Relaxed point defects in YInCu2O4 (P-3m1)

Each is one defect in a periodic cell, named by the atoms that it adds and removes. Nearby atoms may have rearranged, and its site needn't be the most stable one. Unless it was free, the lattice is the bulk crystal's, which may come from another functional.

Cu in place of one O atom (Cu19In9O35Y9, charge +3), loosely relaxed in r2SCAN:
72
Lattice="10.2851 0 0 5.1425 8.9071 0 0 0 11.4199" pbc="T T T"
Y 8.562 8.904 0.009
Y 11.986 8.903 0.003
Y 5.125 2.951 0.138
Y 6.841 5.93 0.094
Y 13.701 5.936 0.131
O 3.342 1.959 1.124
O 6.903 1.959 1.117
O 8.601 4.903 1.139
O 11.936 4.898 1.135
O 10.274 7.894 1.077
O 6.792 7.969 1.129
O 13.758 7.989 1.105
O 10.27 1.963 1.161
O 5.137 4.951 1.18
Cu 10.192 3.293 2.542
Cu 10.576 0.864 2.704
Cu 3.265 1.964 2.936
Cu 6.957 1.988 2.928
Cu 11.969 4.886 2.944
Cu 8.54 4.951 2.948
Cu 6.856 7.903 2.937
Cu 10.277 7.908 2.89
Cu 13.844 8.047 2.915
Cu 5.167 4.958 2.971
O 10.297 7.912 4.718
O 13.742 7.917 4.732
O 3.405 1.995 4.761
O 6.886 2 4.754
O 8.564 4.949 4.768
O 12.019 4.93 4.764
O 5.161 4.953 4.779
O 6.888 7.884 4.753
In 6.863 0.001 5.72
In 5.151 2.97 5.746
In 10.301 5.955 5.748
In 8.602 8.905 5.739
In 8.441 3.047 5.848
In 3.45 5.939 5.766
In 6.859 5.929 5.809
In 5.158 8.761 5.793
In 1.862 3.045 5.871
O 1.618 1.034 6.624
O 8.694 1.047 6.611
O 10.291 3.84 6.634
O 5.16 0.997 6.73
O 8.586 6.931 6.744
O 12.027 6.937 6.729
O 3.507 3.997 6.803
O 6.802 3.983 6.808
O 5.15 6.886 6.782
Cu 1.602 1.036 8.473
Cu 8.682 1.052 8.46
Cu 10.277 3.812 8.486
Cu 5.141 1.022 8.566
Cu 3.523 4.012 8.631
Cu 6.763 3.984 8.633
Cu 5.125 6.844 8.605
Cu 8.546 6.926 8.571
Cu 12.052 6.917 8.563
O 1.718 0.988 10.287
O 8.545 0.992 10.274
O 10.268 3.932 10.304
O 5.126 1.018 10.387
O 3.46 3.983 10.44
O 6.799 3.971 10.439
O 5.126 6.854 10.411
O 8.521 6.911 10.386
O 12.034 6.904 10.382
Y 15.409 8.878 11.235
Y 1.728 2.963 11.333
Y 8.528 2.954 11.338
Y 10.276 5.935 11.367

Cu in place of one Y atom (Cu19In9O36Y8, charge -2), loosely relaxed in r2SCAN:
72
Lattice="10.2851 0 0 5.1425 8.9071 0 0 0 11.4199" pbc="T T T"
Y 10.284 5.932 0.023
O 3.449 1.979 1.086
O 6.833 1.982 1.089
O 10.284 1.986 1.113
O 5.14 4.922 1.096
O 8.565 4.935 1.066
O 12.005 4.935 1.065
O 6.91 7.903 1.124
O 10.281 7.923 1.058
O 13.665 7.901 1.125
Cu 5.143 8.834 1.24
Cu 3.476 1.977 2.888
Cu 6.809 1.981 2.891
Cu 10.285 1.979 2.907
Cu 5.141 4.881 2.898
Cu 8.566 4.933 2.871
Cu 12.004 4.934 2.869
Cu 6.906 7.89 2.921
Cu 10.282 7.91 2.864
Cu 13.667 7.883 2.921
O 3.448 1.959 4.715
O 6.839 1.96 4.718
O 10.285 1.962 4.729
O 5.143 4.898 4.725
O 8.568 4.918 4.704
O 12.002 4.918 4.703
O 6.872 7.876 4.739
O 10.285 7.889 4.699
O 13.699 7.876 4.74
In 1.719 2.943 5.702
In 5.143 2.94 5.735
In 8.568 2.943 5.705
In 3.427 5.901 5.714
In 6.859 5.902 5.713
In 10.286 5.908 5.697
In 5.145 8.876 5.697
In 8.579 8.879 5.705
In 11.993 8.879 5.705
O 1.716 0.961 6.645
O 8.574 0.959 6.646
O 5.145 0.954 6.706
O 3.421 3.932 6.712
O 6.866 3.932 6.714
O 10.288 3.94 6.696
O 5.144 6.9 6.657
O 8.586 6.893 6.696
O 11.988 6.894 6.697
Cu 1.835 1.047 8.457
Cu 5.144 0.969 8.54
Cu 8.453 1.042 8.459
Cu 10.285 3.96 8.53
Cu 5.142 6.768 8.472
Cu 8.59 6.889 8.528
Cu 11.985 6.9 8.529
Cu 3.411 3.948 8.55
Cu 6.873 3.951 8.552
O 1.947 1.124 10.219
O 8.327 1.125 10.219
O 5.144 6.65 10.235
O 5.144 0.973 10.349
O 10.285 3.964 10.341
O 8.581 6.908 10.337
O 11.988 6.913 10.338
O 3.408 3.965 10.361
O 6.877 3.967 10.363
Y 3.365 0.005 11.383
Y 6.918 0.004 11.393
Y 1.685 2.892 11.409
Y 8.599 2.893 11.406
Y 5.142 2.967 11.364
Y 3.467 5.989 11.406
Y 6.816 5.988 11.411

Cu in place of one Y atom (Cu19In9O36Y8, charge -1, atomic moments summing to 1 μB), loosely relaxed in r2SCAN:
72
Lattice="10.2851 0 0 5.1425 8.9071 0 0 0 11.4199" pbc="T T T"
Y 5.143 2.964 0.027
Y 10.285 5.915 0.067
Cu 5.144 8.739 0.813
O 10.283 1.795 1.072
O 3.428 1.952 1.089
O 6.854 1.95 1.09
O 8.553 4.912 1.085
O 12.016 4.911 1.085
O 5.142 4.961 1.107
O 10.285 7.932 1.053
O 6.88 7.951 1.099
O 13.692 7.956 1.095
Cu 10.283 1.91 2.869
Cu 3.443 1.967 2.894
Cu 6.842 1.966 2.895
Cu 5.144 4.937 2.914
Cu 8.549 4.928 2.89
Cu 12.021 4.925 2.89
Cu 6.903 7.895 2.902
Cu 10.285 7.922 2.861
Cu 13.666 7.899 2.899
O 3.44 1.969 4.719
O 6.845 1.97 4.719
O 10.286 1.972 4.692
O 5.143 4.927 4.741
O 8.564 4.928 4.721
O 12.007 4.927 4.721
O 6.865 7.875 4.721
O 10.285 7.893 4.695
O 13.705 7.875 4.718
In 1.717 2.951 5.711
In 5.143 2.951 5.734
In 8.571 2.952 5.709
In 3.43 5.913 5.742
In 6.857 5.913 5.744
In 10.286 5.915 5.709
In 5.144 8.883 5.694
In 8.578 8.886 5.704
In 11.993 8.885 5.703
O 1.71 0.964 6.647
O 8.58 0.963 6.642
O 5.145 0.962 6.7
O 3.427 3.937 6.73
O 6.863 3.935 6.729
O 10.287 3.938 6.714
O 5.143 6.924 6.716
O 8.583 6.908 6.709
O 11.99 6.907 6.708
Cu 1.791 1.016 8.465
Cu 5.142 0.991 8.529
Cu 8.494 1.02 8.458
Cu 5.142 6.913 8.55
Cu 8.597 6.889 8.54
Cu 11.978 6.886 8.539
Cu 3.423 3.938 8.564
Cu 6.861 3.937 8.563
Cu 10.285 3.95 8.552
O 1.893 1.086 10.232
O 8.379 1.097 10.224
O 5.141 1.013 10.339
O 5.142 6.818 10.332
O 10.285 3.95 10.37
O 3.427 3.954 10.378
O 6.858 3.954 10.376
O 8.594 6.888 10.351
O 11.978 6.887 10.351
Y 3.393 0.006 11.336
Y 6.891 0.007 11.332
Y 1.693 2.879 11.395
Y 8.59 2.879 11.397
Y 3.449 5.961 11.399
Y 6.837 5.961 11.396

Cu in place of one In atom (Cu19In8O36Y9, charge -2), loosely relaxed in r2SCAN:
72
Lattice="10.2851 0 0 5.1425 8.9071 0 0 0 11.4199" pbc="T T T"
Y 1.715 2.956 0
Y 10.287 5.923 0.074
Y 5.144 8.891 0.072
O 3.452 1.976 1.033
O 6.838 1.978 1.029
O 5.144 4.911 1.028
O 10.283 1.992 1.076
O 8.554 4.923 1.088
O 12.019 4.927 1.092
O 6.883 7.884 1.075
O 10.288 7.922 1.094
O 13.69 7.884 1.075
Cu 3.467 1.988 2.848
Cu 6.816 1.989 2.845
Cu 5.139 4.894 2.845
Cu 10.286 2.008 2.898
Cu 8.562 4.936 2.909
Cu 12.01 4.935 2.913
Cu 6.904 7.883 2.896
Cu 10.285 7.922 2.914
Cu 13.667 7.875 2.896
Cu 5.134 8.884 4.642
O 3.447 1.984 4.655
O 6.831 1.982 4.652
O 10.286 2.035 4.709
O 5.137 4.917 4.652
O 8.566 4.939 4.73
O 12.002 4.937 4.733
O 6.92 7.88 4.706
O 10.282 7.918 4.734
O 13.643 7.873 4.706
In 3.391 0.009 5.741
In 6.889 0.009 5.739
In 1.705 2.921 5.738
In 8.576 2.922 5.733
In 5.141 2.963 5.685
In 10.284 5.932 5.72
In 3.455 5.955 5.738
In 6.826 5.957 5.732
O 5.141 0.995 6.695
O 3.435 3.947 6.691
O 6.846 3.949 6.686
O 10.284 3.976 6.74
O 8.59 6.911 6.741
O 11.978 6.912 6.742
O 1.961 1.126 6.809
O 8.316 1.129 6.806
O 5.142 6.637 6.798
Cu 5.142 0.99 8.517
Cu 3.432 3.945 8.513
Cu 6.85 3.948 8.508
Cu 1.877 1.07 8.591
Cu 8.412 1.068 8.587
Cu 10.288 3.979 8.558
Cu 5.147 6.739 8.58
Cu 8.602 6.903 8.559
Cu 11.968 6.901 8.559
O 5.145 0.953 10.338
O 3.41 3.952 10.335
O 6.876 3.954 10.33
O 1.697 0.964 10.401
O 8.594 0.96 10.396
O 10.29 3.971 10.378
O 5.145 6.938 10.391
O 8.598 6.901 10.378
O 11.976 6.9 10.378
Y 5.144 2.955 11.346
Y 8.573 2.956 11.408
Y 3.429 5.922 11.407
Y 6.86 5.922 11.408
Y 8.575 8.891 11.417
Y 12 8.891 11.415

Cu in place of one In atom (Cu19In8O36Y9, charge -1, atomic moments summing to 1 μB), loosely relaxed in r2SCAN:
72
Lattice="10.2851 0 0 5.1425 8.9071 0 0 0 11.4199" pbc="T T T"
Y 3.426 5.929 0.046
Y 6.854 5.926 0.047
Y 10.282 5.927 0.031
Y 5.141 8.896 0
Y 12.006 8.896 0.009
O 3.418 1.971 1.038
O 6.86 1.98 1.044
O 10.283 1.984 1.011
O 5.138 4.904 1.069
O 8.573 4.909 1.072
O 11.993 4.908 1.071
O 6.857 7.923 1.095
O 10.277 7.919 1.072
O 13.716 7.921 1.11
Cu 10.28 2.084 2.828
Cu 3.424 1.963 2.861
Cu 6.854 1.972 2.865
Cu 5.135 4.883 2.881
Cu 8.569 4.938 2.892
Cu 12.003 4.938 2.891
Cu 6.78 7.925 2.924
Cu 10.284 7.925 2.893
Cu 13.824 7.948 2.94
O 10.28 2.138 4.627
O 3.423 1.952 4.688
O 6.855 1.957 4.69
O 5.14 4.889 4.695
O 8.555 4.977 4.715
O 12.024 4.984 4.714
O 6.77 7.913 4.745
O 10.295 7.927 4.715
O 13.842 7.941 4.766
Cu 0 0 5.697
In 5.14 2.936 5.704
In 8.602 2.948 5.68
In 11.965 2.946 5.673
In 3.468 5.943 5.733
In 6.827 5.94 5.727
In 10.289 5.952 5.704
In 8.503 8.892 5.7
In 12.07 8.902 5.708
O 1.592 0.952 6.644
O 5.138 0.96 6.695
O 8.665 0.974 6.665
O 3.406 3.906 6.695
O 6.875 3.91 6.694
O 10.29 3.996 6.709
O 8.576 6.93 6.722
O 12.008 6.934 6.721
O 5.15 6.736 6.786
Cu 1.604 0.94 8.47
Cu 5.146 0.958 8.516
Cu 8.657 0.958 8.486
Cu 3.426 3.954 8.517
Cu 6.856 3.956 8.517
Cu 10.287 3.995 8.523
Cu 8.573 6.914 8.547
Cu 12.002 6.923 8.549
Cu 5.145 6.8 8.582
O 1.707 0.958 10.3
O 5.147 0.962 10.336
O 8.569 0.957 10.315
O 3.432 3.973 10.337
O 6.848 3.972 10.336
O 10.283 3.978 10.336
O 5.141 6.904 10.399
O 8.564 6.902 10.368
O 12.003 6.911 10.372
Y 1.712 2.954 11.361
Y 5.14 2.953 11.382
Y 8.568 2.955 11.363
Y 8.561 8.894 11.403

In in place of one O atom (Cu18In10O35Y9, charge +1), loosely relaxed in r2SCAN:
72
Lattice="10.2851 0 0 5.1425 8.9071 0 0 0 11.4199" pbc="T T T"
Y 10.287 5.941 0.076
Y 5.138 2.963 0.193
O 6.845 7.921 1.041
O 13.715 7.935 1.026
O 6.919 1.943 1.114
O 3.364 1.951 1.125
O 8.526 4.946 1.09
O 12.035 4.931 1.107
O 5.141 5.013 1.121
O 10.291 7.95 1.082
O 10.292 1.929 1.2
Cu 13.658 7.927 2.844
Cu 10.396 0.767 2.915
Cu 3.343 1.986 2.934
Cu 6.924 1.979 2.924
Cu 5.155 5.042 2.934
Cu 12.164 4.994 2.926
Cu 8.355 5.126 2.909
Cu 6.946 7.836 2.857
Cu 10.285 7.949 2.897
In 10.175 3.243 3.162
O 6.852 2.04 4.742
O 7.043 7.822 4.681
O 10.292 7.949 4.719
O 13.549 7.851 4.668
O 3.426 2.035 4.753
O 5.142 4.999 4.755
O 8.499 5.015 4.766
O 12.047 4.965 4.772
In 10.299 0.037 5.389
In 3.443 0.02 5.74
In 6.854 0.027 5.736
In 5.14 3.018 5.715
In 10.282 5.982 5.727
In 6.84 6.007 5.816
In 13.727 6.004 5.781
In 1.829 3.036 5.87
In 8.447 3.055 5.853
O 1.663 1.038 6.648
O 8.636 1.053 6.629
O 5.149 1.042 6.731
O 10.279 3.914 6.682
O 5.134 7.087 6.662
O 3.493 4.028 6.796
O 6.787 4.021 6.801
O 11.968 6.948 6.754
O 8.619 6.956 6.775
Cu 1.635 1.012 8.481
Cu 8.668 1.03 8.465
Cu 10.281 3.922 8.533
Cu 5.13 7.065 8.488
Cu 5.137 1.075 8.561
Cu 6.767 3.94 8.619
Cu 3.51 3.957 8.616
Cu 8.648 6.933 8.584
Cu 11.939 6.92 8.566
O 1.712 1.004 10.305
O 8.581 1.014 10.291
O 5.136 6.928 10.301
O 5.135 1.062 10.382
O 3.474 3.924 10.425
O 6.811 3.916 10.426
O 10.286 3.966 10.362
O 8.601 6.916 10.39
O 11.971 6.905 10.375
Y 5.141 8.901 11.339
Y 3.431 0.01 11.396
Y 6.853 0.008 11.365
Y 1.721 2.955 11.389
Y 8.566 2.958 11.391
Y 3.434 5.944 11.395
Y 6.845 5.944 11.384

In in place of one O atom (Cu18In10O35Y9, charge +3), loosely relaxed in r2SCAN:
72
Lattice="10.2851 0 0 5.1425 8.9071 0 0 0 11.4199" pbc="T T T"
Y 6.842 0.009 0.042
Y 10.272 5.952 0.018
Y 5.136 2.984 0.134
Y 6.836 5.947 0.119
Y 13.692 5.951 0.139
O 3.32 1.967 1.114
O 6.927 2.006 1.129
O 10.298 1.996 1.084
O 8.584 4.893 1.131
O 11.941 4.866 1.101
O 10.236 7.94 1.084
O 6.818 8.025 1.131
O 13.747 7.992 1.103
O 5.132 4.961 1.201
Cu 1.431 1.087 2.17
Cu 3.462 2.033 2.928
Cu 6.968 2.026 2.935
Cu 11.91 4.836 2.909
Cu 8.55 4.942 2.935
Cu 6.831 7.79 2.945
Cu 10.244 7.917 2.897
Cu 13.756 7.981 2.914
Cu 5.169 4.961 2.993
In 9.869 2.591 3.15
O 3.442 2.005 4.746
O 11.984 4.929 4.732
O 10.27 7.916 4.721
O 13.72 7.915 4.738
O 6.856 2.001 4.759
O 5.149 4.947 4.796
O 8.538 4.963 4.765
O 6.835 7.874 4.762
In 8.573 8.903 5.731
In 11.982 8.898 5.731
In 1.827 3.044 5.823
In 5.141 2.974 5.784
In 6.844 5.933 5.815
In 13.701 5.936 5.751
In 10.278 5.958 5.752
In 5.125 8.758 5.817
In 8.446 3.033 5.884
O 1.607 1.041 6.599
O 8.644 1.017 6.646
O 10.284 3.878 6.649
O 5.136 0.987 6.738
O 8.568 6.941 6.75
O 11.997 6.927 6.743
O 3.464 3.992 6.785
O 6.802 3.983 6.815
O 5.118 6.871 6.798
Cu 1.624 1.026 8.444
Cu 8.599 1.006 8.481
Cu 10.273 3.921 8.481
Cu 5.149 1.019 8.569
Cu 3.526 4.029 8.609
Cu 6.747 4.017 8.634
Cu 5.11 6.816 8.621
Cu 8.546 6.919 8.576
Cu 12.009 6.927 8.584
O 1.699 0.988 10.26
O 8.517 0.996 10.291
O 10.252 4.004 10.288
O 5.152 1.054 10.392
O 3.497 4.008 10.42
O 6.787 4.007 10.441
O 5.13 6.863 10.428
O 8.52 6.897 10.394
O 12.01 6.925 10.41
Y 11.999 3.011 11.216
Y 3.431 0.004 11.318
Y 8.539 2.986 11.286
Y 15.378 8.896 11.251

In in place of one O atom (Cu18In10O35Y9, charge +2, atomic moments summing to 0.9 μB), loosely relaxed in r2SCAN:
72
Lattice="10.2851 0 0 5.1425 8.9071 0 0 0 11.4199" pbc="T T T"
Y 10.283 5.944 0.043
Y 5.138 2.96 0.198
O 3.352 1.948 1.126
O 6.926 1.947 1.124
O 8.545 4.931 1.108
O 12.012 4.923 1.117
O 5.143 5.01 1.132
O 6.838 7.932 1.054
O 10.285 7.943 1.078
O 13.724 7.944 1.052
O 10.285 1.942 1.201
Cu 10.378 0.713 2.87
Cu 3.325 1.986 2.935
Cu 6.947 1.997 2.932
Cu 5.165 5.036 2.937
Cu 12.1 4.974 2.926
Cu 8.419 5.051 2.92
Cu 6.933 7.871 2.863
Cu 10.279 7.947 2.891
Cu 13.683 7.943 2.862
In 10.199 3.162 3.142
O 6.999 7.86 4.682
O 13.589 7.879 4.678
O 10.289 7.955 4.716
O 3.414 2.044 4.755
O 6.867 2.047 4.753
O 5.147 5.008 4.755
O 8.524 4.999 4.763
O 12.033 4.974 4.763
In 5.151 8.903 5.474
In 3.445 0.035 5.736
In 6.848 0.037 5.737
In 5.141 3.023 5.717
In 10.286 5.997 5.741
In 6.843 6.002 5.806
In 13.73 5.999 5.784
In 1.838 3.059 5.887
In 8.443 3.065 5.886
O 1.629 1.046 6.619
O 8.663 1.049 6.612
O 5.146 1.049 6.728
O 10.283 3.924 6.676
O 11.988 6.963 6.744
O 5.14 7.059 6.68
O 3.498 4.038 6.798
O 6.785 4.033 6.801
O 8.599 6.969 6.752
Cu 1.602 1.01 8.462
Cu 8.689 1.014 8.455
Cu 10.283 3.923 8.525
Cu 5.135 7.039 8.506
Cu 5.139 1.079 8.561
Cu 3.523 3.973 8.621
Cu 6.755 3.96 8.622
Cu 8.615 6.94 8.568
Cu 11.973 6.93 8.564
O 1.706 1.002 10.285
O 8.577 1.005 10.278
O 5.136 6.917 10.318
O 5.138 1.062 10.382
O 3.477 3.933 10.43
O 6.804 3.926 10.428
O 10.283 3.963 10.351
O 8.586 6.914 10.376
O 11.985 6.907 10.375
Y 5.139 8.9 11.31
Y 3.429 0.011 11.383
Y 6.851 0.011 11.372
Y 1.725 2.955 11.365
Y 8.555 2.956 11.363
Y 3.433 5.941 11.414
Y 6.846 5.941 11.397

In in place of one Cu atom (Cu17In10O36Y9, charge +2), loosely relaxed in r2SCAN:
72
Lattice="10.2851 0 0 5.1425 8.9071 0 0 0 11.4199" pbc="T T T"
Y 3.426 0.009 0.027
Y 8.555 2.985 0.143
Y 13.7 5.955 0.153
O 10.362 1.928 1.058
O 3.344 2.035 1.078
O 6.795 1.98 1.105
O 5.171 4.937 1.113
O 11.938 4.886 1.065
O 8.558 5.013 1.1
O 10.278 7.917 1.08
O 6.761 7.971 1.077
O 13.77 8.022 1.072
In 0.814 1.383 2.841
Cu 3.373 2.045 2.877
Cu 6.766 1.975 2.908
Cu 5.199 4.941 2.916
Cu 11.959 4.884 2.879
Cu 8.533 5.043 2.905
Cu 6.788 7.846 2.88
Cu 10.279 7.911 2.889
Cu 13.796 8.033 2.884
O 10.337 1.938 4.651
O 3.398 1.988 4.687
O 6.832 1.977 4.721
O 5.153 4.942 4.73
O 11.985 4.927 4.704
O 8.558 4.965 4.72
O 6.83 7.915 4.694
O 10.281 7.915 4.711
O 13.735 7.948 4.706
In 6.849 0.001 5.724
In 8.555 2.975 5.67
In 10.283 5.941 5.726
In 13.705 5.94 5.683
In 8.584 8.896 5.719
In 5.15 2.975 5.759
In 12.001 2.994 5.795
In 6.855 5.916 5.766
In 15.403 8.888 5.834
O 1.729 0.98 6.68
O 5.125 0.994 6.711
O 8.562 1.03 6.701
O 6.872 3.943 6.736
O 10.252 3.937 6.691
O 3.437 3.97 6.713
O 5.133 6.904 6.717
O 8.559 6.936 6.712
O 12.011 6.926 6.712
Cu 1.78 0.97 8.491
Cu 5.113 0.994 8.542
Cu 8.507 1.108 8.527
Cu 10.172 3.926 8.52
Cu 3.464 4.031 8.537
Cu 5.09 6.847 8.538
Cu 12.048 6.923 8.55
Cu 8.545 6.965 8.54
Cu 6.912 3.923 8.566
O 1.763 0.978 10.293
O 8.51 1.084 10.343
O 3.456 4.048 10.35
O 10.188 3.955 10.337
O 5.089 6.858 10.347
O 5.106 0.998 10.361
O 6.893 3.947 10.385
O 12.039 6.927 10.376
O 8.538 6.971 10.357
Y 15.391 8.904 11.147
Y 11.99 3.012 11.2
Y 6.839 0.016 11.41
Y 5.138 2.992 11.378
Y 6.842 5.937 11.388
Y 10.27 5.954 11.369

In in place of one Cu atom (Cu17In10O36Y9, charge +1, atomic moments summing to 0.9 μB), loosely relaxed in r2SCAN:
72
Lattice="10.2851 0 0 5.1425 8.9071 0 0 0 11.4199" pbc="T T T"
Y 3.418 0.01 0.053
Y 8.562 2.979 0.135
Y 13.706 5.948 0.147
O 10.342 1.943 1.019
O 6.775 7.928 1.045
O 3.384 2.047 1.05
O 6.801 1.979 1.103
O 5.179 4.932 1.099
O 11.949 4.885 1.065
O 8.552 5.007 1.097
O 10.285 7.918 1.086
O 13.762 8.002 1.064
In 0.847 1.416 2.861
Cu 6.755 1.975 2.909
Cu 3.42 2.076 2.871
Cu 5.196 4.939 2.907
Cu 11.966 4.892 2.879
Cu 8.515 5.059 2.904
Cu 6.784 7.818 2.87
Cu 10.284 7.912 2.894
Cu 13.771 7.989 2.878
O 3.429 2.006 4.704
O 6.826 1.979 4.724
O 10.279 1.978 4.709
O 5.148 4.944 4.726
O 11.981 4.937 4.704
O 8.553 4.973 4.72
O 6.835 7.885 4.708
O 10.282 7.915 4.714
O 13.715 7.938 4.702
In 6.844 0.001 5.728
In 8.555 2.977 5.682
In 10.278 5.945 5.73
In 13.701 5.942 5.681
In 8.574 8.901 5.699
In 5.142 2.977 5.754
In 11.989 2.993 5.78
In 6.85 5.928 5.759
In 15.399 8.898 5.793
O 1.727 0.979 6.677
O 5.123 0.987 6.718
O 8.545 1.011 6.712
O 3.424 3.98 6.714
O 6.866 3.951 6.73
O 10.256 3.968 6.709
O 5.12 6.915 6.714
O 8.565 6.942 6.72
O 12.005 6.926 6.719
Cu 1.786 0.958 8.488
Cu 5.113 0.975 8.545
Cu 8.498 1.071 8.533
Cu 3.457 4.046 8.534
Cu 10.19 3.971 8.532
Cu 5.077 6.853 8.532
Cu 8.569 6.967 8.545
Cu 6.904 3.933 8.556
Cu 12.035 6.917 8.556
O 1.769 0.97 10.29
O 8.513 1.067 10.345
O 3.455 4.045 10.345
O 10.199 3.969 10.345
O 5.084 6.86 10.34
O 5.113 0.982 10.362
O 6.898 3.94 10.371
O 12.033 6.92 10.381
O 8.562 6.969 10.359
Y 11.993 2.996 11.219
Y 15.404 8.906 11.187
Y 6.845 0.012 11.414
Y 5.142 2.984 11.368
Y 6.847 5.938 11.371
Y 10.273 5.951 11.393

One Cu vacancy (Cu37In19O76Y19, charge -1), relaxed in r2SCAN:
151
Lattice="-3.4284 -5.9381 11.4199 -8.5709 -2.969 -11.4199 1.7142 -14.8452 0" pbc="T T T"
Y -6.857 -17.771 -11.35
O -6.854 -15.834 -10.418
Cu -6.855 -9.89 -8.539
Cu -8.574 -6.918 -8.54
Cu -6.806 -4.021 -8.536
O -6.856 -15.834 -6.664
O -8.574 -12.843 -6.713
O -5.141 -12.842 -6.715
O -6.859 -9.886 -6.713
O -8.574 -6.922 -6.712
O -5.142 -6.925 -6.716
O -6.838 -3.972 -6.715
In -6.856 -17.769 -5.761
In -8.532 -14.868 -5.761
In -5.181 -14.868 -5.761
In -8.572 -20.775 -5.699
In -6.857 -11.866 -5.707
In -3.435 -11.881 -5.707
In -8.575 -8.898 -5.716
In -5.143 -8.901 -5.718
In -6.859 -5.928 -5.706
In -5.134 -2.973 -5.707
O -6.857 -19.764 -4.726
O -8.609 -16.846 -4.707
O -5.102 -16.847 -4.703
O -3.452 -13.87 -4.731
O -6.857 -13.81 -4.704
O -8.574 -10.867 -4.713
O -5.141 -10.869 -4.71
O -10.286 -7.912 -4.707
O -6.858 -7.909 -4.716
O -3.429 -7.918 -4.713
O -5.127 -4.958 -4.709
Cu -6.865 -19.77 -2.897
Cu -8.591 -16.834 -2.888
Cu -5.118 -16.839 -2.884
Cu -10.27 -13.862 -2.901
Cu -3.453 -13.869 -2.904
Cu -6.858 -13.828 -2.884
Cu -8.567 -10.873 -2.888
Cu -5.148 -10.874 -2.885
Cu -1.708 -10.893 -2.883
Cu -10.274 -7.92 -2.878
Cu -6.857 -7.915 -2.891
Cu -3.433 -7.918 -2.886
Cu -5.125 -4.952 -2.884
Cu -1.715 -4.956 -2.887
Cu -3.423 -1.985 -2.886
O -10.287 -19.776 -1.063
O -6.872 -19.799 -1.082
O -8.574 -16.815 -1.075
O -5.136 -16.827 -1.069
O -1.724 -16.831 -1.073
O -10.287 -13.857 -1.084
O -6.855 -13.852 -1.069
O -3.436 -13.863 -1.088
O -0.012 -13.862 -1.067
O -8.56 -10.888 -1.075
O -5.146 -10.882 -1.071
O -1.697 -10.894 -1.071
O -10.271 -7.927 -1.067
O -6.849 -7.925 -1.077
O -3.431 -7.914 -1.071
O 0.002 -7.907 -1.074
O -1.717 -4.951 -1.072
O -5.135 -4.945 -1.07
Y -10.285 -17.815 -0.003
Y -6.863 -17.824 -0.025
Y -3.429 -17.817 0.012
Y -8.571 -14.842 -0.005
Y -5.144 -14.847 -0.004
Y -1.713 -14.844 -0.013
Y -10.291 -11.865 -0.026
Y -6.855 -11.876 0.006
Y -3.415 -11.877 -0.028
Y -8.573 -8.905 -0.005
Y -5.141 -8.906 0.007
Y -1.707 -8.917 -0.019
Y -6.87 -5.937 -0.029
Y -3.428 -5.938 0.007
Y 0 -5.935 0
Y -1.71 -2.958 -0.016
Y -8.606 -20.804 0.063
Y 0.037 -11.898 0.071
O -8.566 -18.782 1.074
O -5.151 -18.81 1.062
O -10.285 -15.825 1.067
O -6.858 -15.84 1.06
O -3.432 -15.835 1.069
O -0.021 -15.849 1.076
O -8.579 -12.862 1.061
O -5.133 -12.865 1.061
O -1.74 -12.876 1.073
O -10.267 -9.913 1.074
O -6.852 -9.898 1.071
O -3.423 -9.902 1.062
O -0.005 -9.873 1.077
O -8.547 -6.933 1.073
O -5.15 -6.921 1.065
O -1.713 -6.933 1.066
O -3.421 -3.958 1.07
O 0.002 -3.953 1.062
Cu -6.774 -21.786 2.884
Cu -5.155 -18.81 2.879
Cu -8.545 -18.731 2.884
Cu -0.058 -15.897 2.886
Cu -6.856 -15.844 2.875
Cu -3.427 -15.841 2.883
Cu -8.579 -12.855 2.877
Cu -5.126 -12.866 2.877
Cu -1.797 -12.878 2.883
Cu -6.857 -9.894 2.885
Cu -3.421 -9.901 2.878
Cu -0.029 -9.825 2.887
Cu -5.152 -6.918 2.881
Cu -1.716 -6.934 2.882
Cu -3.423 -3.951 2.886
O -6.834 -21.782 4.705
O -5.144 -18.806 4.708
O -6.857 -15.835 4.703
O -3.435 -15.842 4.71
O -0.02 -15.85 4.707
O -5.141 -12.867 4.704
O -1.736 -12.876 4.705
O -6.848 -9.899 4.71
O -3.426 -9.896 4.707
O -5.139 -6.925 4.708
O -1.718 -6.924 4.709
O -3.43 -3.96 4.713
In -5.148 -20.785 5.714
In -3.433 -17.82 5.711
In -1.722 -14.851 5.716
In -5.147 -14.849 5.705
In -6.851 -11.879 5.704
In -3.42 -11.878 5.711
In -5.134 -8.907 5.707
In -1.709 -8.91 5.713
In -3.429 -5.936 5.713
O -3.432 -19.797 6.714
O -5.149 -16.83 6.709
O -1.728 -16.834 6.717
O -3.444 -13.861 6.709
O -5.135 -10.89 6.707
O -1.691 -10.898 6.692
O -6.839 -7.923 6.709
O -3.424 -7.918 6.711
Cu -3.436 -19.796 8.542
Cu -1.725 -16.818 8.545
Cu -3.437 -13.853 8.533
Cu -3.429 -7.91 8.538
O -3.432 -7.9 10.35
